Relaxed point defects in MnNi5 (Cmmm)

Each is one defect in a periodic cell, named by the atoms that it adds and removes. Nearby atoms may have rearranged, and its site needn't be the most stable one. Unless it was free, the lattice is the bulk crystal's, which may come from another functional.

One interstitial H atom (HMn7Ni35, net moment 48.7 μB), relaxed in r2SCAN with the lattice free:
43
Lattice="-7.0662 0 -3.5249 -19.4329 -5.3018 -3.5234 -19.4329 5.3018 -3.5234" pbc="T T T"
Ni -40.625 0.006 -8.807
Ni -37.092 0.003 -8.811
Mn -28.258 -0.003 -7.051
Ni -30.022 1.779 -7.052
Ni -28.257 3.52 -7.053
Ni -28.262 -3.525 -7.042
Ni -30.026 -1.779 -7.047
Ni -26.494 -1.782 -7.045
Ni -33.559 -1.72 -7.049
Mn -35.332 0.01 -7.049
Mn -31.785 0.01 -7.048
Ni -33.559 1.781 -7.049
Ni -26.493 -3.503 -5.304
Ni -22.962 -3.5 -5.281
Ni -19.425 -3.499 -5.283
Ni -28.266 -1.793 -5.293
Ni -24.721 -1.796 -5.292
Ni -21.193 -1.815 -5.28
Ni -17.659 -1.812 -5.288
Ni -26.492 0.006 -5.29
Ni -22.962 -0.009 -5.284
Ni -19.421 -0.012 -5.284
Ni -28.259 1.803 -5.29
Ni -24.722 1.802 -5.292
Ni -21.192 1.798 -5.27
Ni -17.659 1.801 -5.288
Ni -26.492 3.487 -5.294
Ni -22.964 3.506 -5.281
Ni -19.419 3.509 -5.281
Ni -17.662 -3.523 -3.521
Ni -15.897 -1.793 -3.525
Ni -12.355 -1.793 -3.525
Mn -14.126 -0.06 -3.525
Mn -17.66 -0.008 -3.526
Mn -10.592 -0.008 -3.524
Ni -19.423 1.777 -3.532
Ni -15.916 1.775 -3.526
Ni -12.335 1.775 -3.524
H -14.126 1.858 -3.525
Ni -17.658 3.523 -3.527
Mn -19.427 5.299 -3.523
Ni -8.831 -0.012 -1.766
Ni -5.29 -0.009 -1.766

One interstitial He atom (HeMn12Ni60, net moment 83.3 μB), relaxed in r2SCAN with the lattice free:
73
Lattice="5.306 5.3103 7.0721 -5.3039 5.3083 -7.0722 -5.304 5.3082 7.0722" pbc="T T T"
Ni -3.556 7.095 -3.554
Ni -6.952 8.952 -1.936
Ni -1.796 3.495 -1.805
Ni -3.551 5.297 -1.804
Ni -5.317 7.108 -1.793
Ni -1.792 7.107 -1.793
Ni -3.557 8.816 -1.793
Ni -0.031 3.518 -0.026
Mn -1.799 5.298 -0.024
Ni -3.559 7.085 -0.037
Ni -0.032 7.082 -0.027
Ni -5.316 8.841 -0.027
Ni -1.79 8.838 -0.037
Ni -6.959 6.97 0.106
Ni -0.027 1.814 1.749
Ni -3.557 5.306 1.744
Ni -0.016 5.311 1.73
Ni -1.793 7.119 1.726
Ni -7.096 8.815 1.739
Ni -3.555 8.804 1.726
Ni -5.333 10.612 1.73
Ni -1.791 10.617 1.744
Ni -1.792 3.502 1.751
Ni -5.294 7.103 1.765
Ni -0.054 8.82 1.765
Ni -8.876 10.657 1.763
Ni 0.018 3.537 3.475
Mn 1.756 5.313 3.498
Mn -1.783 5.352 3.472
Ni -3.556 7.095 3.515
Ni -0.015 7.099 3.5
Ni -5.333 8.824 3.5
Ni -1.792 8.828 3.515
Ni 1.746 8.836 3.494
Mn -7.104 10.611 3.498
Mn -3.565 10.571 3.472
Mn -0.029 10.623 3.522
Ni -5.366 12.386 3.476
Ni -1.793 12.394 3.506
Ni -3.7 12.28 5.137
Ni -3.555 5.315 5.281
Ni 0.011 5.346 5.269
Ni 3.507 5.318 5.268
Ni -5.333 7.12 5.268
Ni -1.787 7.118 5.277
Ni 1.752 7.12 5.267
Ni -3.562 8.805 5.277
Ni -0.016 8.803 5.268
Ni -5.359 10.577 5.269
Ni -1.793 10.608 5.281
Ni -5.335 14.124 5.279
He -2.673 13.272 6.112
Mn -1.786 5.324 7.049
Mn 1.754 5.317 7.048
Mn 5.245 5.353 7.04
Ni -3.563 7.095 7.037
Ni -0.013 7.097 7.046
Ni 3.506 7.102 7.049
Ni -1.786 8.828 7.037
Ni 1.756 8.823 7.049
Mn -3.562 10.599 7.049
Mn 0.016 10.572 7.04
Ni -3.694 14.261 7.178
Ni -1.797 7.119 8.804
Ni 1.748 7.113 8.823
Ni -3.551 8.804 8.804
Ni -0.017 8.801 8.821
Ni -1.776 10.574 8.835
Ni -3.556 12.417 8.811
Ni -1.792 8.829 10.591
Ni 1.751 8.84 10.578
Mn -0.013 10.61 10.594
Ni -1.788 12.398 10.567

One interstitial C atom (CMn12Ni60, net moment 81.6 μB), relaxed in r2SCAN with the lattice free:
73
Lattice="-5.3013 -5.3063 -7.0748 -5.3013 -5.3063 7.0748 -5.3013 5.3063 7.0748" pbc="T T T"
Ni -7.042 -3.539 -3.537
Ni -3.535 -3.539 -3.537
Ni -8.807 -7.141 -1.763
Ni -7.043 -5.329 -1.763
Ni -8.743 -3.52 -1.763
Ni -5.289 -3.509 -1.763
Ni -7.049 -1.801 -1.763
Ni -3.528 -1.801 -1.763
Ni -10.59 -7.116 0.016
Mn -8.794 -5.351 0.032
Ni -7.042 -3.539 0.012
Ni -3.535 -3.539 0.012
Ni -8.795 -1.767 0.031
Ni -5.289 -1.79 0.006
Ni -1.782 -1.767 0.031
Mn -10.59 0.008 0.017
Mn -7.05 -0.004 0.007
Mn -3.528 -0.004 0.007
Ni -10.59 -3.542 0.083
Ni -10.59 -8.816 1.781
Ni -8.823 -7.129 1.781
Ni -10.59 -5.331 1.783
Ni -7.05 -5.314 1.777
Ni -8.818 -3.512 1.777
Ni -5.289 -3.509 1.768
Ni -10.59 -1.805 1.778
Ni -7.056 -1.823 1.769
Ni -3.522 -1.823 1.769
Ni -8.829 -0.008 1.772
Ni -5.289 -0.025 1.766
Ni -1.748 -0.008 1.772
Ni -10.59 -7.096 3.544
Ni -7.084 -7.074 3.518
Mn -12.351 -5.31 3.542
Mn -8.829 -5.31 3.542
Ni -10.59 -3.536 3.536
Ni -7.061 -3.534 3.54
Ni -12.349 -1.803 3.541
Ni -8.831 -1.803 3.541
Ni -5.289 -1.81 3.534
Mn -10.59 -0.015 3.545
Mn -7.085 -0.045 3.517
Mn -3.493 -0.045 3.517
Ni -5.289 1.764 3.467
Ni -14.12 -5.309 5.312
Ni -10.59 -5.312 5.312
Ni -7.06 -5.309 5.312
Ni -12.352 -3.514 5.312
Ni -8.828 -3.514 5.312
Ni -5.289 -3.509 5.312
Ni -10.59 -1.822 5.312
Ni -7.072 -1.834 5.312
Ni -5.289 -0.107 5.312
Ni -8.836 -0.022 5.312
C -5.289 1.739 5.312
Ni -7.135 1.786 5.312
Ni -5.289 3.586 5.312
Ni -14.119 -3.534 7.085
Ni -10.59 -3.536 7.088
Ni -7.061 -3.534 7.085
Ni -12.349 -1.803 7.084
Ni -8.831 -1.803 7.084
Mn -10.59 -0.015 7.08
Mn -7.085 -0.045 7.107
Ni -12.363 -3.512 8.847
Ni -8.818 -3.512 8.847
Ni -10.59 -1.805 8.846
Ni -7.056 -1.823 8.856
Ni -8.829 -0.008 8.852
Ni -7.061 1.794 8.852
Ni -8.795 -1.767 10.593
Mn -10.59 0.008 10.607
Ni -8.817 1.772 10.614

One interstitial Li atom (LiMn12Ni60, net moment 82.9 μB), relaxed in r2SCAN with the lattice free:
73
Lattice="-5.3122 -5.3171 -7.0874 -5.3122 -5.3171 7.0874 -5.3122 5.3171 7.0874" pbc="T T T"
Mn -5.3 -5.305 -7.05
Ni -7.041 -3.538 -3.566
Ni -3.558 -3.538 -3.566
Ni -8.802 -7.184 -1.766
Ni -7.045 -5.352 -1.766
Ni -8.591 -3.503 -1.766
Ni -5.3 -3.517 -1.766
Ni -7.032 -1.777 -1.766
Ni -3.567 -1.777 -1.766
Ni -10.612 -7.16 0.043
Mn -8.855 -5.318 -0.008
Ni -7.041 -3.538 0.034
Ni -3.558 -3.538 0.034
Ni -8.846 -1.804 0.009
Ni -5.3 -1.792 0.007
Mn -7.071 -0.011 0.006
Mn -3.528 -0.011 0.006
Ni -10.612 -3.526 0.255
Ni -10.612 -8.842 1.781
Ni -8.841 -7.134 1.773
Ni -10.612 -5.357 1.803
Ni -7.078 -5.327 1.768
Ni -8.817 -3.514 1.806
Ni -5.3 -3.525 1.775
Ni -10.612 -1.781 1.811
Ni -7.07 -1.817 1.783
Ni -3.529 -1.817 1.783
Ni -8.833 -0.01 1.788
Ni -5.3 -0.04 1.752
Ni -1.766 -0.01 1.788
Ni -5.3 1.791 3.3
Ni -10.612 -7.109 3.549
Mn -12.383 -5.328 3.549
Mn -8.841 -5.328 3.549
Mn -5.3 -5.305 3.518
Ni -10.612 -3.541 3.546
Ni -7.075 -3.549 3.55
Ni -5.3 -1.843 3.512
Ni -12.385 -1.794 3.556
Ni -8.838 -1.794 3.556
Mn -10.612 -0.009 3.557
Mn -7.057 -0.001 3.564
Mn -3.542 -0.001 3.564
Ni -14.138 -5.308 5.322
Ni -10.612 -5.31 5.322
Ni -7.086 -5.308 5.322
Ni -12.367 -3.528 5.322
Ni -8.857 -3.528 5.322
Ni -5.3 -3.526 5.322
Ni -7.11 -1.867 5.322
Ni -10.612 -1.829 5.322
Ni -5.3 -0.317 5.322
Ni -8.866 -0.035 5.322
Li -5.3 1.673 5.322
Ni -7.321 1.814 5.322
Ni -5.3 3.711 5.322
Ni -14.148 -3.549 7.094
Ni -10.612 -3.541 7.097
Ni -7.075 -3.549 7.094
Ni -12.385 -1.794 7.087
Ni -8.838 -1.794 7.087
Mn -10.612 -0.009 7.086
Mn -7.057 -0.001 7.079
Ni -7.066 3.513 7.097
Ni -12.406 -3.514 8.837
Ni -8.817 -3.514 8.837
Ni -10.612 -1.781 8.832
Ni -7.07 -1.817 8.86
Ni -8.833 -0.01 8.855
Ni -7.094 1.803 8.894
Ni -12.378 -1.804 10.634
Ni -8.846 -1.804 10.634
Ni -8.836 1.768 10.637

One interstitial B atom (BMn12Ni60, net moment 81.7 μB), relaxed in r2SCAN with the lattice free:
73
Lattice="-5.3041 -5.3081 -7.0742 -5.3041 -5.3081 7.0742 -5.3041 5.3081 7.0742" pbc="T T T"
Ni -7.041 -3.538 -3.543
Ni -3.541 -3.538 -3.543
Ni -8.805 -7.153 -1.763
Ni -7.043 -5.332 -1.763
Ni -8.703 -3.512 -1.763
Ni -5.291 -3.51 -1.763
Ni -7.044 -1.793 -1.763
Ni -3.539 -1.793 -1.763
Ni -10.596 -7.128 0.024
Mn -8.814 -5.336 0.017
Ni -7.041 -3.538 0.018
Ni -3.541 -3.538 0.018
Ni -8.809 -1.777 0.026
Ni -5.291 -1.79 0.006
Ni -1.774 -1.777 0.026
Mn -10.596 0.007 0.023
Mn -7.055 -0.006 0.007
Mn -3.527 -0.006 0.007
Ni -10.596 -3.535 0.131
Ni -10.596 -8.822 1.779
Ni -8.828 -7.127 1.776
Ni -10.596 -5.336 1.788
Ni -7.059 -5.317 1.772
Ni -8.817 -3.511 1.785
Ni -5.291 -3.514 1.77
Ni -10.596 -1.797 1.788
Ni -7.059 -1.819 1.774
Ni -3.524 -1.819 1.774
Ni -8.828 -0.009 1.777
Ni -5.291 -0.028 1.761
Ni -1.754 -0.009 1.777
Ni -5.291 1.773 3.419
Ni -10.596 -7.098 3.543
Mn -12.36 -5.314 3.542
Mn -8.832 -5.314 3.542
Ni -10.596 -3.536 3.538
Ni -7.065 -3.539 3.541
Ni -12.36 -1.798 3.544
Ni -8.831 -1.798 3.544
Ni -5.291 -1.82 3.526
Mn -10.596 -0.013 3.547
Mn -7.072 -0.027 3.532
Mn -3.51 -0.027 3.532
Ni -14.124 -5.309 5.312
Ni -10.596 -5.31 5.312
Ni -7.067 -5.309 5.312
Ni -12.355 -3.518 5.312
Ni -8.836 -3.518 5.312
Ni -5.291 -3.515 5.312
Ni -10.596 -1.823 5.312
Ni -7.082 -1.845 5.312
Ni -5.291 -0.173 5.312
Ni -8.844 -0.024 5.312
B -5.291 1.708 5.312
Ni -7.184 1.796 5.312
Ni -5.291 3.611 5.312
Ni -14.126 -3.539 7.083
Ni -10.596 -3.536 7.086
Ni -7.065 -3.539 7.083
Ni -12.36 -1.798 7.079
Ni -8.831 -1.798 7.079
Mn -10.596 -0.013 7.077
Mn -7.072 -0.027 7.091
Ni -12.374 -3.511 8.838
Ni -8.817 -3.511 8.838
Ni -10.596 -1.797 8.836
Ni -7.059 -1.819 8.85
Ni -8.828 -0.009 8.847
Ni -7.07 1.797 8.859
Ni -12.382 -1.777 10.598
Ni -8.809 -1.777 10.598
Mn -10.596 0.007 10.6
Ni -8.822 1.769 10.615

One interstitial F atom (FMn12Ni60, net moment 84.3 μB), relaxed in r2SCAN with the lattice free:
73
Lattice="5.3279 5.3166 -7.093 -5.3189 5.3105 -7.0909 -5.3218 5.323 7.1025" pbc="T T T"
Ni -1.77 8.849 -10.622
Ni 1.77 8.835 -10.65
Ni -3.321 12.64 -9.031
Ni -1.75 7.11 -8.878
Ni 1.761 7.102 -8.879
Ni -3.532 8.788 -8.878
Ni 0.014 8.81 -8.874
Ni -1.746 10.632 -8.872
F -4.504 11.584 -8.043
Mn -1.754 5.329 -7.086
Mn 1.762 5.334 -7.082
Ni -3.537 7.098 -7.104
Ni 0.021 7.094 -7.088
Ni 3.545 7.091 -7.09
Ni -1.714 8.793 -7.098
Ni 1.776 8.833 -7.089
Mn 0.008 10.619 -7.105
Mn -3.388 10.468 -6.941
Ni -3.561 5.329 -5.333
Ni 0.001 5.311 -5.311
Ni 3.557 5.327 -5.318
Ni -5.309 7.113 -5.33
Ni -1.762 7.12 -5.315
Ni 1.785 7.128 -5.309
Ni -3.529 8.768 -5.276
Ni 0.023 8.823 -5.308
Ni -5.323 10.629 -5.306
Ni -1.708 10.609 -5.273
Ni -3.534 12.449 -5.301
Ni -5.315 14.222 -5.237
Ni -0.016 3.457 -3.621
Mn -1.833 5.305 -3.605
Mn 1.795 5.3 -3.572
Ni -7.037 7.114 -3.597
Ni 0.004 7.089 -3.566
Ni -5.301 8.849 -3.556
Mn -7.084 10.64 -3.553
Mn -3.538 10.627 -3.564
Ni -5.316 12.417 -3.555
Ni -1.775 12.406 -3.559
Mn -5.311 5.333 -3.521
Ni -3.547 7.098 -3.523
Ni -1.755 8.835 -3.525
Ni -0.175 5.053 -1.959
Ni -0.006 1.809 -1.772
Ni -1.834 3.436 -1.782
Ni -3.542 5.299 -1.769
Ni -5.312 7.133 -1.765
Ni -1.798 7.118 -1.775
Ni -3.549 8.84 -1.77
Ni -7.003 8.898 -1.769
Ni 0 8.854 -1.787
Ni -8.85 10.633 -1.764
Ni -1.786 10.649 -1.774
Ni -5.297 10.652 -1.777
Ni -0.008 3.504 0.007
Mn -1.8 5.302 0.014
Ni -7.067 7.106 0.009
Ni -3.548 7.108 -0.009
Ni -8.845 8.874 0.013
Ni -5.307 8.861 0.011
Ni -1.835 8.906 -0.003
Mn 0.001 10.633 -0.01
Ni -0.172 7.317 0.232
Ni -1.765 3.512 1.761
Ni -3.556 5.335 1.764
Ni -5.317 7.106 1.753
Ni -1.837 7.143 1.828
Ni -7.098 8.816 1.759
Ni -3.556 8.832 1.78
Ni -3.538 3.586 3.488
Mn -5.308 5.33 3.572
Ni -3.551 7.103 3.565

One interstitial N atom (Mn12NNi60, net moment 82.4 μB), relaxed in r2SCAN with the lattice free:
73
Lattice="-5.301 -5.3065 -7.082 -5.301 -5.3065 7.082 -5.301 5.3065 7.082" pbc="T T T"
Ni -3.56 -3.562 -3.58
Ni -7.062 -3.536 -3.552
Ni -8.826 -7.118 -1.781
Ni -7.062 -5.318 -1.781
Ni -8.822 -3.522 -1.781
Ni -5.301 -3.522 -1.781
Ni -7.062 -1.815 -1.781
Ni -3.603 -1.805 -1.781
Ni -8.819 -8.827 -0.007
Ni -10.59 -7.098 -0.005
Mn -8.821 -5.323 -0.009
Ni -10.563 -3.562 0.019
Ni -3.56 -3.562 0.019
Ni -7.062 -3.536 -0.009
Ni -8.814 -1.786 -0.007
Ni -5.309 -1.786 -0.007
Ni -10.597 -8.806 1.768
Ni -8.831 -7.12 1.758
Ni -10.604 -5.319 1.756
Ni -7.062 -5.302 1.752
Ni -8.827 -3.5 1.753
Ni -5.296 -3.5 1.753
Ni -10.593 -1.814 1.762
Ni -7.062 -1.817 1.753
Ni -3.53 -1.814 1.762
Ni -8.82 -0.013 1.765
Ni -5.303 -0.013 1.765
Ni -1.761 0.004 1.769
Ni -10.61 -7.092 3.527
Mn -12.363 -5.308 3.53
Mn -8.865 -5.273 3.497
Ni -10.605 -3.52 3.528
Ni -7.062 -3.516 3.523
Ni -3.518 -3.52 3.528
Ni -12.363 -1.789 3.525
Ni -8.834 -1.792 3.526
Ni -5.289 -1.792 3.526
Mn -10.603 -0.017 3.53
Mn -7.062 -0.028 3.522
Mn -3.52 -0.017 3.53
Ni -5.262 1.744 3.502
Ni -14.116 -5.304 5.301
Ni -10.609 -5.304 5.301
Ni -7.062 -5.228 5.301
Ni -12.363 -3.504 5.301
Ni -8.843 -3.492 5.301
Ni -5.28 -3.492 5.301
Ni -10.598 -1.812 5.301
Ni -7.062 -1.819 5.301
Ni -8.832 -0.018 5.301
Ni -5.291 -0.018 5.301
Ni -7.062 1.698 5.301
N -7.062 3.54 5.301
Ni -5.219 3.502 5.301
Mn -15.86 -5.273 7.106
Mn -12.363 -5.308 7.072
Mn -8.865 -5.273 7.106
Ni -10.605 -3.52 7.075
Ni -7.062 -3.516 7.079
Ni -12.363 -1.789 7.078
Ni -8.834 -1.792 7.077
Mn -10.603 -0.017 7.073
Mn -7.062 -0.028 7.08
Ni -7.062 3.525 7.142
Ni -12.363 -3.518 8.841
Ni -8.827 -3.5 8.85
Ni -10.593 -1.814 8.841
Ni -7.062 -1.817 8.85
Ni -8.82 -0.013 8.838
Ni -7.062 1.788 8.843
Ni -12.363 -1.781 10.542
Ni -8.814 -1.786 10.609
Mn -10.559 0.033 10.579

One interstitial O atom (Mn12Ni60O, net moment 84.2 μB), relaxed in r2SCAN with the lattice free:
73
Lattice="-5.3081 -5.3015 -7.0947 -5.3081 -5.3015 7.0947 -5.3081 5.3015 7.0947" pbc="T T T"
Ni -7.06 -3.502 -3.584
Ni -3.544 -3.516 -3.554
Ni -8.852 -7.217 -1.784
O -8.852 -5.298 -1.784
Ni -6.942 -5.298 -1.784
Ni -5.296 -3.493 -1.784
Ni -8.852 -3.379 -1.784
Ni -7.072 -1.79 -1.784
Ni -3.544 -1.796 -1.784
Ni -8.852 -8.832 0.003
Ni -7.06 -3.502 0.016
Ni -3.544 -3.516 -0.014
Ni -8.852 -1.763 0.003
Ni -5.309 -1.774 -0.013
Ni -1.778 -1.774 -0.013
Mn -8.852 -5.298 0.145
Ni -3.544 -1.818 1.743
Ni -5.335 0.004 1.74
Ni -1.752 0.004 1.74
Ni -10.618 -8.798 1.76
Ni -8.852 -7.119 1.784
Ni -10.643 -5.298 1.787
Ni -7.06 -5.298 1.787
Ni -8.852 -3.476 1.784
Ni -5.31 -3.496 1.767
Ni -10.618 -1.797 1.76
Ni -7.086 -1.797 1.76
Ni -8.852 0.004 1.757
Mn -3.544 0.004 3.382
Ni -10.617 -7.076 3.539
Ni -7.086 -7.076 3.539
Mn -12.391 -5.298 3.544
Mn -8.852 -5.298 3.531
Mn -5.313 -5.298 3.544
Ni -10.617 -3.519 3.539
Ni -7.086 -3.519 3.539
Ni -3.544 -3.53 3.523
Ni -12.368 -1.792 3.511
Ni -8.852 -1.778 3.541
Ni -5.335 -1.792 3.511
Mn -10.6 0.004 3.514
Mn -7.104 0.004 3.514
Ni -5.335 1.8 3.511
Ni -14.16 -5.298 5.311
Ni -10.617 -5.298 5.311
Ni -7.087 -5.298 5.311
Ni -12.381 -3.504 5.311
Ni -8.852 -3.497 5.311
Ni -5.323 -3.504 5.311
Ni -10.604 -1.8 5.311
Ni -7.1 -1.8 5.311
Ni -8.852 0.004 5.311
Ni -5.454 0.004 5.311
Ni -7.1 1.808 5.311
Ni -5.323 3.511 5.311
Mn -12.391 -5.298 7.078
Mn -8.852 -5.298 7.091
Mn -5.313 -5.298 7.078
Ni -10.617 -3.519 7.082
Ni -7.086 -3.519 7.082
Ni -12.368 -1.792 7.11
Ni -8.852 -1.778 7.081
Ni -5.335 -1.792 7.11
Mn -10.6 0.004 7.108
Mn -7.104 0.004 7.108
Ni -5.335 1.8 7.11
Ni -8.852 -3.476 8.838
Ni -12.394 -3.496 8.855
Ni -10.618 -1.797 8.861
Ni -7.086 -1.797 8.861
Ni -8.852 0.004 8.865
Ni -7.086 1.805 8.861
Ni -8.852 -1.763 10.618
